Relaxed structures: YScO3/CaHfO3 on KTaO3(001)

Each layer is strained to the substrate's lattice, and an alloy is one ordered cell. In a superlattice, the layers' middles were held while the interfaces relaxed.

A superlattice of the two layers (Ca11Hf11O72Sc13Y13), relaxed in r2SCAN:
120
Lattice="5.643 0 0 0 5.643 0 0 0 47.3221" pbc="T T T"
Sc 2.86 2.806 0.028
Hf 5.596 5.619 0.029
O 3.847 0.975 0.358
O 4.64 3.821 0.373
O 0.556 0.217 1.99
Ca 5.631 2.583 2.03
O 2.258 3.047 2.003
Ca 2.841 5.376 2.019
O 3.939 1.121 3.563
O 4.524 3.948 3.569
Hf 5.632 0.003 3.999
Hf 2.821 2.822 3.973
O 1.119 1.699 4.409
O 1.693 4.523 4.412
Ca 2.761 0.258 5.978
O 3.397 2.612 5.982
Ca 0.053 3.075 5.979
O 5.062 5.437 5.983
O 1.13 1.69 7.539
O 1.692 4.512 7.539
Hf 0 0 7.972
Hf 2.821 2.821 7.972
O 3.951 1.131 8.405
O 4.513 3.953 8.405
O 0.579 0.209 9.965
Ca 5.586 2.568 9.965
O 2.242 3.031 9.965
Ca 2.879 5.39 9.965
O 3.951 1.131 11.526
O 4.513 3.953 11.526
Hf 0 0 11.958
Hf 2.821 2.821 11.958
O 1.13 1.69 12.391
O 1.692 4.512 12.391
Ca 2.764 0.253 13.951
O 3.401 2.612 13.951
Ca 0.057 3.075 13.951
O 5.064 5.434 13.951
O 1.128 1.696 15.518
O 1.695 4.516 15.51
Hf 2.822 2.826 15.945
Hf 0.004 5.642 15.944
O 3.957 1.139 16.377
O 4.513 3.957 16.368
O 0.591 0.21 17.938
Ca 5.591 2.559 17.907
O 2.237 3.045 17.942
Ca 2.887 5.401 17.93
O 4.545 3.951 19.45
O 3.977 1.141 19.477
Hf 2.855 2.845 19.935
Hf 5.64 5.641 19.938
O 1.191 1.659 20.407
O 1.759 4.564 20.423
O 3.453 2.538 21.877
O 4.958 5.4 21.876
Y 2.754 0.334 22.014
Ca 0.068 3.069 22.004
O 1.185 1.655 23.382
O 1.802 4.582 23.433
Sc 2.821 2.821 23.887
Sc 0.037 5.618 23.883
O 3.941 1.074 24.333
O 4.57 3.899 24.397
O 0.727 0.311 25.837
Y 5.575 2.497 25.841
O 2.102 3.137 25.835
Y 2.9 5.327 25.796
O 3.918 1.081 27.245
O 4.564 3.891 27.285
Sc 2.825 2.819 27.785
Sc 0.002 5.635 27.784
O 1.091 1.733 28.295
O 1.73 4.551 28.305
Y 2.747 0.31 29.739
O 3.548 2.49 29.738
Y 0.071 3.133 29.733
O 4.915 5.318 29.739
O 1.086 1.742 31.183
O 1.735 4.564 31.183
Sc 0 0 31.692
Sc 2.821 2.821 31.692
O 3.908 1.079 32.201
O 4.557 3.901 32.201
O 0.725 0.325 33.646
Y 5.574 2.508 33.646
O 2.097 3.146 33.646
Y 2.891 5.33 33.646
O 3.908 1.079 35.091
O 4.557 3.901 35.091
Sc 0 0 35.6
Sc 2.821 2.821 35.6
O 1.086 1.742 36.108
O 1.735 4.564 36.108
Y 2.752 0.313 37.553
O 3.546 2.497 37.553
Y 0.069 3.135 37.553
O 4.918 5.318 37.553
O 1.085 1.742 39
O 1.734 4.561 38.995
Sc 2.82 2.821 39.507
Sc 0.001 5.642 39.503
O 3.91 1.079 40.014
O 4.554 3.903 40.02
O 0.733 0.321 41.456
Y 5.573 2.503 41.456
O 2.098 3.143 41.46
Y 2.899 5.326 41.461
O 3.926 1.079 42.895
O 4.568 3.894 42.91
Sc 2.826 2.816 43.414
Sc 0.015 5.631 43.396
O 1.1 1.725 43.929
O 1.745 4.56 43.92
Y 2.736 0.317 45.388
O 3.54 2.495 45.359
Y 0.071 3.106 45.375
O 4.935 5.325 45.365
O 1.12 1.629 46.783
O 1.659 4.48 46.785
